Relaxed structures from a DFT study of interstitial Al in HfZrO4 (P-1)

They can include metastable forms and reference structures, such as a clean host or a free molecule. Learned potentials proposed many of the starting structures, and made any amorphous part.

A periodic cell (AlHf12O48Zr12, charge +2, net moment 1 μB), relaxed in DD-RSH-CAM:
73
Lattice="-6.0065 5.1987 -5.2178 -6.0416 -5.2094 -5.2139 -3.3502 0.0228 10.493" pbc="T T T"
O -8.598 -0.883 -7.073
Zr -10.324 0.141 -6.686
Hf -7.444 -2.388 -6.344
O -9.077 1.803 -6.178
Hf -7.04 2.996 -6.053
O -10.944 -1.29 -5.284
O -6.38 -3.907 -5.129
O -11.339 1.259 -5.094
O -6.194 1.287 -5.082
O -8.136 -1.713 -4.455
O -8.069 3.509 -4.398
Hf -9.842 -2.822 -4.103
Hf -9.822 2.418 -4.147
Zr -6.959 -0.209 -3.693
Zr -12.075 -0.216 -3.641
O -8.628 0.914 -3.433
O -5.363 -1.382 -2.753
O -10.479 -1.345 -2.701
O -5.325 3.843 -2.631
O -5.84 -3.882 -2.503
O -5.756 1.309 -2.457
O -10.925 1.36 -2.473
O -2.556 -1.165 -1.935
O -12.774 -0.879 -1.765
O -7.66 -0.885 -1.83
O -7.667 4.298 -1.788
Zr -14.527 0.221 -1.472
Zr -9.368 0.217 -1.514
Zr -4.238 0.178 -1.515
Hf -6.487 -2.384 -1.077
Hf -6.462 2.798 -1.049
O -8.171 -3.486 -0.75
O -8.178 1.707 -0.76
O -3.065 1.669 -0.801
O -10.021 -1.269 -0.1
O -4.905 -1.271 -0.122
O -10.5 1.246 0.127
O -5.373 1.254 0.159
O -7.215 -1.679 0.813
O -7.214 3.489 0.815
O -12.276 -1.764 0.882
Hf -8.908 -2.796 1.113
Hf -8.922 2.428 1.085
Zr -11.13 -0.277 1.513
Zr -6.047 -0.195 1.559
Zr -0.894 -0.184 1.597
O -7.738 -4.274 1.866
O -7.841 0.896 1.91
O -2.605 0.91 1.863
O -12.878 1.003 1.893
O -9.611 -1.272 2.529
O -4.5 -1.342 2.49
O -9.478 3.929 2.536
Al -12.034 2.381 2.597
O -10.094 -3.819 2.731
O -10.34 1.598 2.705
O -4.929 1.35 2.753
O -6.765 -0.851 3.533
Zr -3.343 0.232 3.72
Zr -8.425 0.233 3.773
Hf -5.561 2.828 4.149
Hf -5.59 -2.438 4.166
O -7.355 -3.414 4.479
O -7.276 1.739 4.503
O -4.07 -1.263 5.139
O -9.185 -1.247 5.136
O -4.429 1.282 5.352
O -8.848 3.976 5.36
Hf -8.272 -2.793 6.229
O -6.245 -1.908 6.247
Hf -7.953 2.38 6.439
Zr -5.041 -0.137 6.772
O -6.783 0.823 7.11

A periodic cell (AlHf12O48Zr12, charge +2, net moment 1 μB), relaxed in HSE06:
73
Lattice="-6.0065 5.1987 -5.2178 -6.0416 -5.2094 -5.2139 -3.3502 0.0228 10.493" pbc="T T T"
O -8.52 -0.807 -6.984
Zr -10.287 0.162 -6.718
Hf -7.423 -2.355 -6.282
Hf -7.408 2.779 -6.323
O -9.106 1.769 -6.106
O -10.933 -1.26 -5.29
O -6.37 -3.877 -5.163
O -11.368 1.263 -5.07
O -6.267 1.316 -5.103
O -8.135 -1.723 -4.391
O -7.993 3.453 -4.445
Hf -9.851 -2.821 -4.11
Hf -4.807 -2.781 -4.12
Hf -4.726 2.316 -4.086
Hf -9.806 2.404 -4.124
Zr -6.952 -0.21 -3.666
Zr -12.04 -0.189 -3.646
O -8.659 0.886 -3.403
O -10.536 -1.36 -2.681
O -5.366 -1.354 -2.687
O -5.329 3.823 -2.68
O -5.83 -3.861 -2.498
O -10.964 1.332 -2.453
O -5.833 1.327 -2.466
O -7.672 -0.878 -1.788
O -2.494 -0.836 -1.804
O -7.631 4.325 -1.793
O -12.808 -0.823 -1.606
Zr -9.368 0.226 -1.475
Zr -4.249 0.211 -1.485
Hf -6.483 -2.384 -1.059
Hf -6.449 2.812 -1.051
O -8.197 -3.486 -0.792
O -8.161 1.736 -0.766
O -3.107 1.777 -0.825
O -10.006 -1.29 -0.079
O -4.886 -1.271 -0.087
Al -13.057 -0.228 0.141
O -5.378 1.264 0.147
O -10.431 1.313 0.156
O -7.214 -1.726 0.812
O -12.384 -1.74 0.877
O -7.194 3.516 0.868
Hf -8.967 -2.764 1.064
Hf -8.883 2.4 1.116
Zr -6.027 -0.235 1.55
Zr -0.902 -0.184 1.552
Zr -10.963 -0.165 1.669
O -13.004 0.712 1.722
O -2.627 0.86 1.799
O -7.792 -4.282 1.853
O -7.74 0.862 1.856
O -4.439 -1.372 2.518
O -9.605 3.896 2.522
O -9.48 -1.388 2.607
O -10.237 -3.789 2.664
O -4.921 1.324 2.741
O -9.999 1.403 2.79
Zr -8.79 -4.893 3.511
O -6.756 -0.929 3.477
Zr -3.34 0.202 3.718
Zr -8.436 0.224 3.772
Hf -5.523 2.747 4.15
Hf -5.566 -2.422 4.18
O -7.271 1.727 4.48
O -7.302 -3.73 4.569
O -4.054 -1.27 5.13
O -9.149 -1.235 5.205
O -8.82 4.182 5.236
O -4.494 1.266 5.328
O -6.374 -1.809 6.075
Zr -5.235 -0.232 6.712
O -6.927 0.823 7.045

A periodic cell (AlHf12O48Zr12, charge +2, net moment 1 μB), relaxed in DD-RSH-CAM:
73
Lattice="-6.0065 5.1987 -5.2178 -6.0416 -5.2094 -5.2139 -3.3502 0.0228 10.493" pbc="T T T"
O -8.54 -0.83 -7.006
Zr -10.286 0.156 -6.721
Hf -7.426 -2.355 -6.28
Hf -7.412 2.775 -6.326
O -9.093 1.746 -6.089
O -10.944 -1.262 -5.299
O -6.363 -3.868 -5.16
O -11.358 1.261 -5.059
O -6.258 1.323 -5.097
O -8.001 3.474 -4.469
O -8.15 -1.698 -4.412
Hf -9.848 -2.822 -4.108
Hf -4.808 -2.783 -4.123
Hf -4.718 2.316 -4.085
Hf -9.804 2.403 -4.122
Zr -6.957 -0.209 -3.667
Zr -12.043 -0.187 -3.642
O -8.643 0.91 -3.379
O -10.553 -1.359 -2.689
O -5.384 -1.352 -2.698
O -5.345 3.825 -2.683
O -5.818 -3.867 -2.491
O -5.816 1.325 -2.459
O -10.951 1.328 -2.445
O -7.69 -0.896 -1.811
O -2.517 -0.866 -1.834
O -7.648 4.303 -1.816
O -12.81 -0.826 -1.6
Zr -9.365 0.228 -1.473
Zr -4.245 0.21 -1.486
Hf -6.486 -2.384 -1.063
Hf -6.454 2.811 -1.052
O -8.182 -3.507 -0.77
O -3.092 1.751 -0.802
O -8.145 1.713 -0.74
O -10.014 -1.294 -0.087
O -4.897 -1.275 -0.096
Al -13.065 -0.228 0.142
O -10.418 1.32 0.16
O -5.366 1.266 0.154
O -7.226 -1.701 0.789
O -12.393 -1.724 0.858
O -7.207 3.538 0.852
Hf -8.962 -2.76 1.063
Hf -8.878 2.399 1.12
Zr -6.03 -0.234 1.549
Zr -0.904 -0.182 1.553
Zr -10.972 -0.161 1.669
O -13.007 0.708 1.721
O -2.609 0.882 1.823
O -7.78 -4.264 1.874
O -7.721 0.884 1.879
O -4.452 -1.371 2.509
O -9.614 3.905 2.52
O -9.494 -1.385 2.601
O -10.221 -3.795 2.67
O -4.905 1.32 2.75
O -9.99 1.398 2.793
Zr -8.779 -4.896 3.515
O -6.769 -0.946 3.454
Zr -3.335 0.204 3.718
Zr -8.43 0.223 3.769
Hf -5.568 -2.422 4.179
Hf -5.526 2.744 4.151
O -7.258 1.703 4.502
O -7.298 -3.747 4.585
O -4.067 -1.266 5.122
O -9.159 -1.234 5.197
O -8.819 4.192 5.238
O -4.482 1.272 5.335
O -6.389 -1.791 6.049
Zr -5.242 -0.233 6.71
O -6.907 0.845 7.07
